Relaxed point defects in BaCaSrIn6O12 (P-6)

Each is one defect in a periodic cell, named by the atoms that it adds and removes. Nearby atoms may have rearranged, and its site needn't be the most stable one. Unless it was free, the lattice is the bulk crystal's, which may come from another functional.

One interstitial In atom (Ba3Ca3In19O36Sr3, charge +3), loosely relaxed in r2SCAN:
64
Lattice="0 0 9.8428 9.9605 0 0 4.9802 8.626 0" pbc="T T T"
In 3.394 0.006 0.003
O 10.378 2.377 0.006
O 3.177 3.33 0.006
O 6.305 4.108 0.01
In 9.806 4.306 0.025
In 3.22 5.498 0.006
Ca 10.554 6.735 0.007
O 7.086 6.909 0.002
O 12.471 7.68 0.005
O 11.418 5.094 1.433
O 4.518 5.991 1.647
O 2.363 0.845 1.669
O 8.083 1.546 1.735
In 1.788 2.877 1.702
Sr 4.922 2.94 1.7
O 8.617 4.55 1.68
In 6.73 5.621 1.659
O 9.569 7.672 1.677
In 6.511 0.123 1.783
Ba 0.004 0.005 3.294
O 5.366 1.131 3.328
O 10.363 2.658 3.274
In 8.274 3.057 3.333
O 3.166 3.495 3.279
O 6.391 4.117 3.279
In 13.163 5.634 3.339
Ca 9.945 5.797 3.301
O 7.104 6.939 3.281
O 12.372 7.582 3.28
In 8.465 8.603 3.337
In 6.475 0.008 4.924
O 2.349 0.936 4.928
O 8.038 1.554 4.915
Sr 4.97 2.936 4.927
In 11.639 3.049 4.926
O 8.682 4.564 4.926
O 11.629 5.233 4.928
In 6.754 5.624 4.926
O 4.593 6.101 4.932
O 9.585 7.508 4.927
O 5.371 1.13 6.525
In 8.272 3.037 6.505
In 13.149 5.631 6.52
In 8.472 8.604 6.515
O 10.36 2.652 6.569
O 3.16 3.492 6.575
O 6.396 4.107 6.577
Ca 9.912 5.783 6.561
O 7.138 6.915 6.581
O 12.392 7.59 6.561
Ba 5.003 8.61 6.571
In 6.513 0.109 8.062
O 8.097 1.515 8.093
O 2.373 0.852 8.179
In 1.772 2.882 8.15
Sr 4.91 2.938 8.152
O 8.601 4.489 8.213
In 6.73 5.605 8.201
O 4.518 5.975 8.205
O 9.572 7.661 8.171
O 11.409 5.095 8.417
O 5.642 1.198 9.84
In 7.65 2.531 9.821
Ba 4.961 8.458 9.826

One interstitial In atom (Ba3Ca3In19O36Sr3, charge +1), loosely relaxed in r2SCAN:
64
Lattice="0 0 9.8428 9.9605 0 0 4.9802 8.626 0" pbc="T T T"
O 3.204 3.422 0.003
In 13.085 5.598 0.01
Ca 9.896 5.8 0.004
In 8.558 8.609 -0.001
O 10.309 2.681 0.058
O 2.501 0.91 1.642
In 9.467 1.37 1.633
O 7.474 2.023 1.643
Sr 5.04 2.858 1.642
In 1.862 3.039 1.644
O 8.679 4.515 1.645
O 11.648 5.217 1.642
In 6.787 5.536 1.645
O 4.634 6.065 1.64
O 9.667 7.509 1.642
In 11.511 8.598 1.643
O 10.311 2.664 3.228
O 5.405 1.067 3.32
O 3.205 3.423 3.282
O 6.313 4.176 3.342
In 13.09 5.599 3.27
Ca 9.9 5.802 3.28
O 7.386 6.777 3.286
O 12.499 7.668 3.302
In 8.556 8.609 3.285
In 8.165 3.171 3.427
Ba 5.263 8.051 3.596
In 6.494 0.005 4.931
O 2.369 0.898 4.91
Sr 4.945 2.886 4.938
In 11.689 3.013 4.908
O 11.633 5.201 4.898
O 4.557 5.904 4.909
O 7.987 1.656 4.959
O 8.669 4.598 4.978
In 6.75 5.585 4.989
O 9.602 7.493 4.959
Ba 9.84 0.292 6.579
O 5.373 1.073 6.564
O 10.363 2.78 6.564
In 8.242 3.102 6.564
O 3.172 3.423 6.565
O 6.361 4.107 6.563
In 13.146 5.605 6.562
Ca 10.034 5.76 6.562
O 6.92 7.028 6.563
O 12.479 7.648 6.563
In 8.47 8.571 6.564
O 8.669 4.599 8.148
In 6.752 5.585 8.136
In 6.495 0.005 8.195
O 2.367 0.898 8.22
O 7.982 1.66 8.172
Sr 4.946 2.886 8.189
In 11.688 3.013 8.221
O 11.632 5.203 8.227
O 4.556 5.901 8.215
O 9.603 7.493 8.167
Ba 5.269 8.04 9.52
In 8.162 3.175 9.702
O 5.406 1.067 9.808
O 6.312 4.179 9.786
O 7.394 6.772 9.841
O 12.501 7.671 9.825

One interstitial In atom (Ba3Ca3In19O36Sr3, charge +2, atomic moments summing to 0.8 μB), loosely relaxed in r2SCAN:
64
Lattice="0 0 9.8428 9.9605 0 0 4.9802 8.626 0" pbc="T T T"
O 10.339 2.716 0.049
O 3.245 3.425 0
In 13.087 5.603 0
O 2.286 0.892 1.642
In 9.683 1.525 1.635
O 7.624 1.887 1.643
Sr 5.092 2.86 1.642
In 1.951 3.122 1.643
O 8.668 4.492 1.644
O 11.648 5.249 1.642
In 6.784 5.549 1.644
O 4.622 6.097 1.641
O 9.595 7.512 1.642
In 11.47 8.571 1.642
O 10.338 2.7 3.235
O 5.385 1.06 3.294
O 3.245 3.426 3.286
O 6.315 4.162 3.33
In 13.09 5.604 3.282
Ca 9.888 5.799 3.287
O 7.339 6.791 3.296
O 12.488 7.67 3.29
In 8.514 8.608 3.287
In 8.158 3.16 3.431
Ba 5.183 8.019 3.581
O 2.355 0.899 4.907
O 7.99 1.643 4.946
Sr 4.967 2.874 4.942
In 1.758 3.011 4.926
O 11.636 5.191 4.889
O 4.562 5.921 4.913
O 9.59 7.493 4.948
In 11.464 8.623 4.93
O 8.675 4.591 4.972
In 6.756 5.587 4.992
Ba 9.861 0.298 6.568
O 5.374 1.058 6.565
O 10.375 2.783 6.563
In 8.253 3.089 6.565
O 3.199 3.428 6.563
O 6.37 4.104 6.564
In 13.148 5.605 6.563
Ca 10.035 5.759 6.562
O 6.923 7.034 6.564
O 12.475 7.641 6.564
In 8.469 8.564 6.564
In 6.758 5.587 8.135
O 2.353 0.899 8.222
O 7.992 1.643 8.185
Sr 4.966 2.875 8.186
In 1.758 3.011 8.2
O 8.675 4.591 8.155
O 11.635 5.192 8.237
O 4.562 5.915 8.214
O 9.589 7.493 8.179
In 11.464 8.624 8.197
Ba 5.183 8.012 9.537
In 8.156 3.162 9.698
O 5.385 1.06 9.833
O 6.314 4.164 9.798
Ca 9.885 5.797 9.84
O 7.342 6.788 9.833
O 12.488 7.671 9.837
In 8.514 8.609 9.84

O in place of one Ba atom (Ba2Ca3In18O37Sr3, charge -2), loosely relaxed in r2SCAN:
63
Lattice="0 0 9.8428 9.9605 0 0 4.9802 8.626 0" pbc="T T T"
O 7.153 6.894 -0.001
Sr 4.991 2.888 1.644
In 11.715 3.047 1.619
O 11.66 5.266 1.59
In 6.749 5.577 1.624
O 9.617 7.463 1.631
In 6.427 0.052 1.679
O 2.566 1.004 1.652
O 7.736 1.754 1.688
O 8.684 4.551 1.651
O 4.581 5.859 1.663
Ba 0.016 0.011 2.337
O 10.358 2.644 3.245
O 7.07 6.969 3.242
O 12.469 7.67 3.239
O 5.352 1.058 3.297
In 8.245 3.071 3.302
O 3.179 3.46 3.265
O 6.367 4.148 3.287
In 13.156 5.623 3.288
Ca 9.97 5.753 3.275
In 8.477 8.584 3.297
In 6.535 0.019 4.913
O 2.6 1.013 4.915
O 7.794 1.753 4.919
Sr 4.962 2.897 4.916
In 11.67 2.964 4.914
O 8.653 4.62 4.913
O 11.617 5.197 4.914
In 6.681 5.672 4.912
O 4.541 5.893 4.918
O 9.631 7.463 4.912
O 5.349 1.057 6.532
In 8.241 3.085 6.527
O 6.365 4.158 6.539
In 13.15 5.612 6.542
In 8.477 8.586 6.534
O 10.354 2.65 6.583
O 3.177 3.45 6.566
Ca 9.973 5.758 6.555
O 7.074 6.968 6.582
O 12.453 7.66 6.589
Ba 0.007 0.003 7.381
O 7.71 1.775 8.136
In 6.427 0.054 8.152
O 2.548 0.991 8.177
Sr 5.004 2.893 8.184
In 1.752 3.035 8.213
O 8.681 4.556 8.18
O 11.657 5.259 8.236
In 6.747 5.586 8.209
O 4.581 5.846 8.161
O 9.614 7.465 8.2
O 5.361 1.021 9.837
O 10.377 2.678 9.84
In 8.271 2.944 9.835
O 3.23 3.435 9.835
O 6.402 4.091 9.839
In 3.291 5.596 9.833
Ca 9.902 5.703 9.835
O 12.569 7.725 9.832
O 13.944 8.362 9.788
In 8.424 8.587 9.836

O in place of one Ba atom (Ba2Ca3In18O37Sr3, charge -4), loosely relaxed in r2SCAN:
63
Lattice="0 0 9.8428 9.9605 0 0 4.9802 8.626 0" pbc="T T T"
O 5.354 1.086 0.039
O 10.389 2.664 0.038
In 8.294 3.02 0.002
O 3.215 3.609 0.016
O 6.426 4.134 0.034
O 7.059 6.968 0.042
Ca 10.053 5.759 0.054
O 11.706 7.287 0.167
Ba 0.03 0.03 1.628
O 2.597 1.066 1.636
Sr 4.961 2.927 1.641
In 6.384 0.01 1.708
O 7.788 1.713 1.65
In 11.739 3.096 1.657
O 8.69 4.552 1.679
In 6.775 5.599 1.66
O 4.581 5.884 1.659
O 11.58 5.192 1.825
O 9.451 7.486 1.75
O 5.354 1.076 3.312
O 10.373 2.555 3.263
In 8.283 3.022 3.302
O 3.228 3.44 3.328
O 6.397 4.127 3.288
In 13.145 5.647 3.283
Ca 9.945 5.774 3.326
O 6.982 7 3.273
O 12.49 7.701 3.277
In 8.42 8.606 3.325
Sr 5.011 2.884 4.941
In 1.718 2.956 4.921
O 8.672 4.618 4.919
O 11.61 5.18 4.94
In 6.696 5.672 4.92
O 4.548 5.841 4.922
O 9.626 7.488 4.935
In 6.54 0.022 4.952
O 2.596 0.993 4.979
O 7.806 1.766 4.956
In 8.274 3.12 6.549
O 3.201 3.382 6.549
O 6.415 4.164 6.529
In 13.136 5.556 6.523
O 5.434 1.057 6.585
O 10.365 2.657 6.605
Ca 9.981 5.809 6.595
O 7.114 6.972 6.581
O 12.445 7.615 6.577
In 8.555 8.615 6.597
Ba 5.01 8.617 7.076
O 11.652 5.221 8.137
O 4.642 5.612 8.065
O 2.552 1.015 8.21
O 7.687 1.869 8.168
Sr 5.037 2.905 8.209
O 8.697 4.612 8.22
In 6.774 5.634 8.232
O 9.58 7.507 8.196
In 1.785 3.053 8.253
In 11.662 8.593 8.349
O 13.974 8.104 9.24
In 13.336 5.971 9.722
In 8.474 8.577 9.839

O in place of one Ba atom (Ba2Ca3In18O37Sr3, charge -1, atomic moments summing to 0.9 μB), loosely relaxed in r2SCAN:
63
Lattice="0 0 9.8428 9.9605 0 0 4.9802 8.626 0" pbc="T T T"
O 10.369 2.684 0.005
O 7.154 6.89 0.003
In 11.698 3.032 1.625
O 11.676 5.268 1.567
In 6.745 5.585 1.624
O 4.568 5.908 1.648
O 9.63 7.472 1.635
In 6.408 0.068 1.716
O 2.561 0.989 1.667
O 7.791 1.714 1.681
Sr 4.984 2.881 1.651
O 8.671 4.553 1.655
Ba 0.03 0.022 2.507
O 7.074 6.963 3.249
O 12.462 7.669 3.239
O 5.35 1.077 3.317
O 10.354 2.66 3.252
In 8.242 3.076 3.305
O 3.179 3.461 3.268
O 6.352 4.144 3.287
In 13.148 5.628 3.289
Ca 9.967 5.752 3.274
In 8.475 8.577 3.308
In 6.537 0.012 4.912
O 2.49 0.961 4.92
O 7.875 1.702 4.925
Sr 4.955 2.912 4.916
In 11.663 2.977 4.914
O 8.645 4.609 4.916
O 11.624 5.208 4.915
In 6.694 5.668 4.913
O 4.544 5.98 4.927
O 9.628 7.476 4.915
O 5.35 1.079 6.517
In 8.238 3.088 6.535
O 6.35 4.147 6.549
In 13.134 5.611 6.549
In 8.479 8.576 6.527
O 10.349 2.668 6.576
O 3.172 3.448 6.566
Ca 9.965 5.753 6.559
O 7.085 6.956 6.578
O 12.441 7.655 6.59
Ba 0.013 0.01 7.117
In 6.404 0.068 8.113
O 2.545 0.977 8.162
O 7.798 1.71 8.151
Sr 4.979 2.886 8.182
In 11.686 3.009 8.213
O 8.667 4.556 8.184
In 6.739 5.597 8.215
O 4.565 5.896 8.179
O 9.626 7.471 8.198
O 11.67 5.253 8.265
O 5.406 1.006 9.835
In 8.272 2.973 9.838
O 3.227 3.379 9.839
O 6.376 4.087 9.839
In 3.289 5.509 9.835
Ca 9.904 5.715 9.839
O 12.693 7.8 9.829
O 13.925 8.386 9.751
In 8.406 8.585 9.835

O in place of one Ba atom (Ba2Ca3In18O37Sr3, charge -3, atomic moments summing to 0.8 μB), loosely relaxed in r2SCAN:
63
Lattice="0 0 9.8428 9.9605 0 0 4.9802 8.626 0" pbc="T T T"
O 10.397 2.606 0.008
O 3.21 3.553 -0.001
O 6.436 4.113 0.003
Ca 10.072 5.831 0.001
O 7.018 6.985 0.008
O 11.905 7.448 0.015
Sr 4.972 2.941 1.639
In 11.721 3.082 1.627
O 8.711 4.577 1.636
In 6.783 5.598 1.629
In 6.416 0.044 1.651
O 2.565 1.041 1.66
O 7.801 1.723 1.652
O 11.642 5.235 1.697
O 4.606 5.774 1.709
O 9.52 7.496 1.676
Ba 0.034 0.015 2.166
O 12.489 7.685 3.242
O 5.376 1.075 3.285
O 10.362 2.611 3.251
In 8.269 3.059 3.292
O 3.194 3.435 3.302
O 6.407 4.137 3.285
In 13.144 5.62 3.297
Ca 9.963 5.775 3.282
O 7.045 6.985 3.26
In 8.476 8.602 3.299
In 6.555 0.018 4.918
O 2.593 0.997 4.927
O 7.8 1.762 4.925
Sr 4.997 2.895 4.92
In 1.714 2.962 4.915
O 8.672 4.622 4.914
O 11.61 5.202 4.917
In 6.696 5.669 4.915
O 4.55 5.842 4.922
O 9.641 7.489 4.918
In 8.263 3.082 6.542
O 3.184 3.416 6.536
O 6.411 4.146 6.54
In 13.135 5.595 6.533
In 8.497 8.607 6.548
O 5.388 1.072 6.559
O 10.356 2.635 6.582
Ca 9.965 5.782 6.559
O 7.067 6.981 6.574
O 12.47 7.663 6.594
Ba 0.015 0.02 7.37
O 11.643 5.228 8.147
O 4.614 5.688 8.104
In 6.443 0.044 8.206
O 2.541 1.024 8.173
O 7.794 1.742 8.171
Sr 4.984 2.951 8.194
In 11.717 3.064 8.222
O 8.706 4.589 8.209
In 6.777 5.613 8.216
O 9.532 7.5 8.171
O 14.099 7.953 9.693
O 5.306 1.106 9.841
In 8.314 3.008 9.836
In 13.301 5.806 9.82
In 8.407 8.609 9.836

O in place of one Sr atom (Ba3Ca3In18O37Sr2, charge +2), loosely relaxed in r2SCAN:
63
Lattice="0 0 9.8428 9.9605 0 0 4.9802 8.626 0" pbc="T T T"
Ba 9.908 0.071 0.014
In 8.282 3.087 0.015
Ca 9.981 5.771 0.019
In 13.157 5.764 0.027
O 7.005 6.896 0.002
O 12.306 7.763 0.003
In 8.325 8.512 0.045
O 5.008 1.457 0.295
O 3.55 3.229 0.281
O 4.674 2.687 0.925
O 11.723 5.149 1.547
O 8.069 1.578 1.595
O 8.647 4.564 1.607
In 6.615 5.504 1.633
O 4.543 6.225 1.629
O 9.593 7.578 1.564
In 6.474 0.122 1.718
O 2.199 0.816 1.658
In 1.753 2.95 1.725
In 8.234 3.045 3.237
O 7.135 6.911 3.24
O 5.358 0.977 3.334
O 10.32 2.664 3.291
O 3.107 3.44 3.331
O 6.407 4.147 3.287
In 13.154 5.59 3.259
Ca 9.943 5.787 3.264
O 12.369 7.576 3.263
Ba 4.964 8.579 3.269
In 8.438 8.598 3.275
Sr 4.98 2.88 4.715
O 2.327 0.875 4.939
O 7.976 1.586 4.895
In 11.651 3.001 4.925
O 8.68 4.568 4.917
In 6.767 5.626 4.889
O 4.585 6.086 4.906
In 11.456 8.589 4.905
O 11.621 5.202 4.951
O 9.559 7.474 4.966
O 10.306 2.614 6.532
In 8.225 3.048 6.512
O 6.37 4.151 6.506
In 13.168 5.565 6.531
O 12.432 7.579 6.526
Ba 5.002 8.573 6.525
In 3.506 0.01 6.565
O 5.393 1.076 6.561
O 3.193 3.392 6.575
Ca 9.954 5.786 6.558
O 7.155 6.934 6.579
Sr 5.043 2.935 8.093
In 11.618 2.97 8.107
In 11.522 8.607 8.091
O 2.351 0.91 8.228
O 7.909 1.659 8.221
O 8.694 4.574 8.195
In 6.752 5.631 8.174
O 4.552 6.072 8.202
O 11.756 5.123 8.302
O 9.619 7.63 8.304
O 6.395 4.163 9.717
O 10.461 2.723 9.836

O in place of one Sr atom (Ba3Ca3In18O37Sr2, charge -2), loosely relaxed in r2SCAN:
63
Lattice="0 0 9.8428 9.9605 0 0 4.9802 8.626 0" pbc="T T T"
Ba 0.083 0.038 0.029
O 10.447 2.718 0.035
In 8.282 3.05 0.025
Ca 9.933 5.766 0.015
In 13.171 5.782 0.038
O 7.151 6.917 0.028
O 12.479 7.732 0.036
In 3.51 0.022 0.066
O 3.68 2.764 0.659
In 6.437 0.166 1.65
O 8.133 1.567 1.648
O 8.669 4.555 1.65
O 11.701 5.156 1.608
In 6.641 5.491 1.645
O 2.16 0.718 1.716
In 1.847 2.933 1.745
O 4.58 6.254 1.666
O 9.602 7.492 1.651
O 5.346 1.002 3.329
O 10.363 2.656 3.311
In 8.253 3.048 3.268
O 6.407 4.129 3.331
In 13.158 5.603 3.273
Ca 9.98 5.751 3.269
O 7.099 6.887 3.279
O 12.382 7.621 3.251
In 8.461 8.549 3.286
Ba 4.961 8.591 3.293
O 3.151 3.476 3.412
Sr 4.987 2.864 4.784
O 2.351 0.87 4.95
O 7.983 1.594 4.916
In 11.69 3.029 4.943
O 8.686 4.543 4.943
In 6.749 5.596 4.924
O 4.572 6.138 4.931
O 9.558 7.446 4.941
In 11.435 8.593 4.907
O 11.627 5.247 4.957
O 10.349 2.615 6.543
O 12.447 7.651 6.545
O 5.372 1.051 6.551
In 8.241 3.044 6.554
O 3.218 3.439 6.569
O 6.354 4.114 6.572
In 13.163 5.607 6.575
Ca 9.946 5.765 6.557
O 7.091 6.93 6.567
Ba 4.98 8.589 6.56
In 8.479 8.582 6.585
In 11.632 3.05 8.147
O 2.353 0.91 8.229
O 8.023 1.612 8.202
O 8.708 4.536 8.181
O 11.635 5.287 8.178
In 6.759 5.62 8.22
O 4.592 6.243 8.195
O 9.559 7.457 8.179
In 11.47 8.569 8.192
Sr 5.07 2.81 8.332
O 3.235 3.731 9.45
O 5.443 0.931 9.762
O 6.435 4.15 9.788

O in place of one Sr atom (Ba3Ca3In18O37Sr2, charge -4), loosely relaxed in r2SCAN:
63
Lattice="0 0 9.8428 9.9605 0 0 4.9802 8.626 0" pbc="T T T"
O 10.37 2.724 0.045
In 8.266 3.046 0.035
Ca 10.022 5.692 0.015
In 8.47 8.505 0.018
In 3.341 5.583 0.113
In 6.458 0.059 1.641
O 2.323 0.811 1.637
O 8.075 1.532 1.638
In 2.002 2.983 1.64
O 8.585 4.559 1.64
O 11.644 5.166 1.642
In 6.415 5.479 1.642
O 4.679 7.073 1.629
O 9.606 7.437 1.64
O 4.455 4.645 1.651
O 10.368 2.718 3.234
In 8.268 3.043 3.245
In 3.327 5.576 3.181
O 5.36 0.948 3.329
Ca 10.012 5.692 3.261
O 7.124 6.853 3.284
O 12.355 7.552 3.292
In 8.47 8.509 3.259
Ba 9.976 0.066 3.356
O 6.467 4.084 3.43
O 3.088 3.345 3.452
Sr 4.974 2.827 4.775
O 2.346 0.808 4.937
O 7.993 1.564 4.92
In 11.646 2.997 4.939
In 6.788 5.562 4.925
O 4.588 6.082 4.94
In 11.45 8.557 4.916
O 8.739 4.507 4.982
O 11.64 5.207 4.969
O 9.566 7.419 4.951
O 5.365 1.026 6.562
O 10.359 2.521 6.562
In 8.247 2.998 6.562
O 3.223 3.379 6.562
O 6.362 4.057 6.563
In 13.138 5.553 6.564
Ca 9.975 5.733 6.56
O 7.1 6.884 6.562
O 12.447 7.622 6.562
Ba 4.991 8.505 6.559
In 8.48 8.549 6.561
O 8.737 4.508 8.142
O 11.634 5.206 8.143
O 2.351 0.813 8.185
O 7.991 1.565 8.205
In 11.648 3.001 8.184
In 6.788 5.562 8.2
O 4.588 6.082 8.186
O 9.565 7.419 8.17
In 11.45 8.556 8.208
Sr 4.972 2.825 8.349
O 3.09 3.358 9.672
O 6.461 4.087 9.697
Ba 9.977 0.074 9.754
O 5.359 0.948 9.797
O 7.123 6.854 9.838
O 12.346 7.547 9.832

O in place of one Sr atom (Ba3Ca3In18O37Sr2, charge +1, atomic moments summing to 0.9 μB), loosely relaxed in r2SCAN:
63
Lattice="0 0 9.8428 9.9605 0 0 4.9802 8.626 0" pbc="T T T"
Ba 9.914 0.045 0.003
In 8.306 3.074 0.023
In 13.156 5.748 0.031
Ca 9.982 5.767 0.025
O 7.005 6.884 0.002
O 12.301 7.755 0.003
In 8.332 8.511 0.047
O 3.529 3.261 0.225
O 5.021 1.449 0.252
O 4.686 2.706 0.87
O 8.08 1.569 1.601
O 8.653 4.562 1.604
O 11.709 5.156 1.557
In 6.625 5.513 1.647
O 4.544 6.239 1.625
O 9.598 7.563 1.569
In 6.466 0.121 1.717
O 2.205 0.81 1.652
In 1.769 2.953 1.727
O 7.13 6.916 3.242
O 5.358 0.985 3.324
O 10.322 2.652 3.288
In 8.233 3.046 3.255
O 3.114 3.452 3.326
O 6.406 4.155 3.289
In 13.153 5.596 3.266
Ca 9.943 5.773 3.281
O 12.382 7.59 3.262
Ba 4.963 8.586 3.278
In 8.45 8.594 3.275
Sr 4.979 2.883 4.698
O 2.334 0.885 4.929
O 7.971 1.588 4.908
In 11.648 3.016 4.919
O 8.689 4.561 4.935
In 6.771 5.627 4.895
O 4.584 6.11 4.909
In 11.454 8.587 4.906
O 11.629 5.213 4.963
O 9.567 7.471 4.964
O 10.312 2.616 6.545
In 8.225 3.055 6.516
O 6.363 4.153 6.515
In 13.167 5.575 6.532
Ca 9.95 5.77 6.543
O 12.44 7.592 6.54
Ba 4.988 8.584 6.534
O 5.384 1.073 6.562
O 3.197 3.399 6.571
O 7.121 6.954 6.569
In 8.482 8.62 6.551
Sr 5.041 2.931 8.076
In 11.635 2.966 8.117
In 11.513 8.611 8.097
O 2.351 0.9 8.221
O 7.911 1.658 8.227
O 8.664 4.573 8.214
In 6.737 5.639 8.163
O 4.548 6.078 8.208
O 11.742 5.121 8.306
O 9.614 7.615 8.301
O 10.465 2.703 9.842
O 6.392 4.122 9.754

O in place of one Sr atom (Ba3Ca3In18O37Sr2, charge -1, atomic moments summing to 0.9 μB), loosely relaxed in r2SCAN:
63
Lattice="0 0 9.8428 9.9605 0 0 4.9802 8.626 0" pbc="T T T"
Ba 0.043 0.047 0.008
O 10.461 2.715 0.028
In 8.276 3.062 0.012
Ca 9.964 5.736 0.016
In 13.167 5.796 0.02
O 7.091 6.926 0.016
O 12.394 7.739 0.02
In 8.462 8.562 0.044
O 3.989 2.871 0.903
In 6.414 0.192 1.65
O 8.112 1.574 1.625
O 8.675 4.543 1.638
O 11.715 5.137 1.584
In 6.625 5.484 1.625
O 4.555 6.247 1.646
O 9.592 7.495 1.63
O 2.175 0.78 1.67
In 1.773 2.925 1.759
O 12.365 7.618 3.245
O 5.335 1.001 3.324
O 10.34 2.647 3.332
In 8.242 3.046 3.263
O 6.407 4.148 3.316
In 13.146 5.617 3.27
Ca 9.963 5.764 3.276
O 7.091 6.901 3.257
In 8.444 8.56 3.27
Ba 14.909 8.582 3.285
O 3.119 3.468 3.368
Sr 4.983 2.874 4.756
O 2.351 0.88 4.935
O 7.981 1.587 4.915
O 8.697 4.553 4.936
In 6.765 5.617 4.913
O 4.565 6.128 4.919
O 9.554 7.45 4.939
In 11.435 8.588 4.907
In 11.679 3.013 4.955
O 11.642 5.219 4.965
O 5.363 1.054 6.542
In 8.253 3.058 6.536
O 6.37 4.131 6.535
O 10.353 2.611 6.56
O 3.231 3.428 6.601
In 13.173 5.599 6.569
Ca 9.977 5.764 6.561
O 7.077 6.954 6.563
O 12.403 7.615 6.562
In 8.476 8.583 6.566
Ba 14.907 8.583 6.559
O 2.377 0.913 8.238
O 7.99 1.625 8.198
Sr 5.113 2.859 8.215
In 11.661 2.997 8.156
O 8.724 4.545 8.17
In 6.777 5.636 8.198
O 4.575 6.201 8.2
O 9.577 7.459 8.193
In 11.445 8.608 8.179
O 11.709 5.182 8.26
O 3.356 3.58 9.709
O 5.336 1.028 9.779
O 6.44 4.169 9.753

O in place of one Sr atom (Ba3Ca3In18O37Sr2, charge -3, atomic moments summing to 0.9 μB), loosely relaxed in r2SCAN:
63
Lattice="0 0 9.8428 9.9605 0 0 4.9802 8.626 0" pbc="T T T"
O 10.375 2.688 0.031
In 8.273 3.022 0.023
In 3.234 5.581 0.045
Ca 9.983 5.709 0.014
O 7.132 6.855 0.001
In 8.473 8.524 0.018
In 6.447 0.078 1.641
O 2.29 0.791 1.638
O 8.1 1.515 1.638
In 1.928 2.961 1.64
O 8.628 4.539 1.64
O 11.642 5.171 1.642
In 6.564 5.468 1.64
O 4.652 6.91 1.628
O 9.596 7.448 1.641
O 4.483 4.817 1.651
O 10.374 2.682 3.248
In 3.226 5.579 3.243
Ba 0.019 0.031 3.332
O 5.363 0.962 3.33
In 8.274 3.017 3.256
Ca 9.976 5.708 3.265
O 7.131 6.854 3.278
O 12.367 7.578 3.288
In 8.473 8.527 3.26
O 3.11 3.367 3.398
O 6.473 4.082 3.394
Sr 4.98 2.839 4.775
O 2.34 0.815 4.93
O 8.016 1.551 4.926
In 11.668 2.986 4.929
In 6.782 5.558 4.923
O 4.58 6.075 4.925
O 9.563 7.423 4.949
In 11.446 8.565 4.92
O 8.732 4.508 4.971
O 11.646 5.201 4.952
O 5.361 1.033 6.562
O 10.373 2.549 6.561
In 8.26 3.005 6.562
O 3.223 3.387 6.562
O 6.367 4.058 6.562
In 13.151 5.558 6.564
Ca 9.98 5.73 6.561
O 7.083 6.889 6.561
O 12.436 7.608 6.562
Ba 4.978 8.532 6.568
In 8.476 8.546 6.562
O 2.343 0.819 8.192
O 8.011 1.554 8.198
In 11.669 2.989 8.193
O 8.731 4.509 8.151
O 11.646 5.202 8.168
In 6.782 5.559 8.2
O 4.581 6.073 8.2
O 9.563 7.423 8.172
In 11.445 8.566 8.204
Sr 4.981 2.839 8.349
O 3.112 3.373 9.726
O 6.469 4.086 9.732
Ba 9.978 0.038 9.772
O 5.361 0.962 9.796
O 12.36 7.574 9.836

O in place of one Ca atom (Ba3Ca2In18O37Sr3, charge +2, atomic moments summing to 1.7 μB), loosely relaxed in r2SCAN:
63
Lattice="0 0 9.8428 9.9605 0 0 4.9802 8.626 0" pbc="T T T"
In 8.322 3.146 0.008
O 3.157 3.518 0.045
O 7.018 6.971 0.024
O 5.33 0.97 0.05
O 10.221 5.91 0.868
O 11.358 5.351 1.52
O 9.867 7.124 1.504
In 6.61 0.055 1.597
O 2.478 0.825 1.619
O 8.039 1.65 1.635
In 1.735 2.904 1.598
Sr 4.964 2.876 1.603
In 6.67 5.618 1.624
O 4.49 6.07 1.623
O 8.578 4.538 1.753
O 5.323 0.953 3.172
O 3.144 3.539 3.172
Ba 0.008 0.006 3.277
O 10.382 2.69 3.253
In 8.244 3.009 3.313
O 6.352 4.109 3.279
O 7.142 6.917 3.255
O 12.449 7.644 3.25
In 13.222 5.673 3.351
In 8.413 8.607 3.36
Ca 9.878 5.672 3.454
O 2.344 0.94 4.919
O 7.978 1.562 4.889
Sr 4.973 2.848 4.882
In 11.671 3.054 4.921
O 11.662 5.241 4.89
In 6.766 5.612 4.935
O 4.629 6.129 4.932
O 9.554 7.477 4.897
In 11.446 8.567 4.905
O 8.638 4.504 4.967
O 5.384 1.081 6.505
In 8.244 2.97 6.534
O 3.247 3.433 6.504
In 13.174 5.621 6.533
O 12.43 7.639 6.542
In 8.46 8.612 6.542
O 10.357 2.662 6.551
O 6.372 4.1 6.595
O 7.085 6.945 6.56
Ba 4.977 8.612 6.551
Ca 9.975 5.783 6.688
O 8.577 4.538 8.107
O 11.721 5.192 8.099
O 9.551 7.561 8.096
O 2.377 0.942 8.188
O 7.943 1.647 8.226
Sr 4.971 2.836 8.216
In 11.679 3.038 8.186
In 6.694 5.663 8.22
O 4.582 6.142 8.172
In 11.461 8.597 8.185
In 13.095 5.676 9.733
In 8.476 8.479 9.733
Ba 9.955 0.032 9.814
O 10.37 2.629 9.829
O 6.382 4.13 9.832
O 12.508 7.698 9.812
